Relaxed point defects in SnCaTe2 (P-3m1)

Each is one defect in a periodic cell, named by the atoms that it adds and removes. Nearby atoms may have rearranged, and its site needn't be the most stable one. Unless it was free, the lattice is the bulk crystal's, which may come from another functional.

One interstitial H atom (Ca21HSn21Te42, charge +1), loosely relaxed in r2SCAN:
85
Lattice="9.0225 7.8137 0 11.2781 -3.9069 0 4.5113 0 -22.4942" pbc="T T T"
Te 15.803 -1.295 -20.652
Te 11.278 -1.289 -20.629
Te 9.028 2.612 -20.63
Te 13.534 2.621 -20.64
Te 18.064 2.625 -20.607
Te 22.557 2.611 -20.635
Te 15.793 6.509 -20.61
Ca 13.552 -2.578 -18.833
Ca 6.759 1.318 -18.811
Ca 11.287 1.324 -18.794
Ca 15.784 1.304 -18.833
Ca 20.32 1.302 -18.788
Ca 13.52 5.213 -18.789
Ca 18.06 5.233 -18.784
Te 4.505 0.002 -16.903
Te 9.011 0.022 -16.897
Te 13.535 0.014 -16.916
Te 18.039 0.019 -16.903
Te 11.279 3.915 -16.89
Te 15.802 3.894 -16.883
Te 20.335 3.937 -16.877
Sn 13.435 -2.7 -15.099
Sn 15.827 1.442 -15.094
Sn 6.834 1.267 -15.047
Sn 11.329 1.312 -14.983
Sn 9.017 5.152 -14.972
Sn 13.506 5.217 -14.968
Sn 18.052 5.258 -14.92
Te 6.758 -1.307 -13.112
Te 11.29 -1.305 -13.115
Te 9.019 2.602 -13.122
Te 13.541 2.593 -13.12
Te 18.045 2.629 -13.136
Te 11.257 6.49 -13.133
Te 15.82 -1.325 -13.015
H 5.526 2.028 -11.64
Ca 9.022 -0.006 -11.257
Ca 11.284 3.887 -11.255
Ca 4.459 -0.14 -11.201
Ca 13.508 0.025 -11.202
Ca 18.146 0.117 -11.207
Ca 15.794 3.903 -11.25
Ca 20.309 3.926 -11.246
Te 6.735 1.327 -9.483
Te 13.549 -2.599 -9.4
Te 11.266 1.307 -9.393
Te 15.805 1.304 -9.402
Te 9.074 5.244 -9.377
Te 13.539 5.158 -9.374
Te 18.049 5.208 -9.403
Sn 6.778 -1.328 -7.505
Sn 11.273 -1.318 -7.515
Sn 4.519 2.604 -7.526
Sn 9.029 2.618 -7.495
Sn 13.535 2.562 -7.519
Sn 18.058 2.606 -7.514
Sn 11.306 6.527 -7.5
Te 4.537 -0.018 -5.608
Te 9.03 -0.017 -5.616
Te 13.547 -0.033 -5.614
Te 6.778 3.893 -5.61
Te 11.262 3.876 -5.634
Te 15.793 3.91 -5.634
Te 20.312 3.891 -5.61
Ca 6.779 -1.321 -3.721
Ca 11.284 -1.318 -3.727
Ca 4.52 2.585 -3.727
Ca 9.024 2.578 -3.719
Ca 13.534 2.583 -3.746
Ca 18.053 2.594 -3.735
Ca 11.285 6.493 -3.73
Te 9.032 -2.624 -1.88
Te 2.261 1.291 -1.883
Te 6.766 1.281 -1.88
Te 11.287 1.291 -1.885
Te 15.792 1.296 -1.895
Te 9.03 5.191 -1.884
Te 13.536 5.188 -1.894
Sn 4.511 -0.005 -0.017
Sn 9.028 0 -0.026
Sn 13.55 0.003 -0.022
Sn 6.77 3.907 -0.023
Sn 11.287 3.908 -0.016
Sn 15.789 3.904 -0.016
Sn 9.029 7.805 -0.023
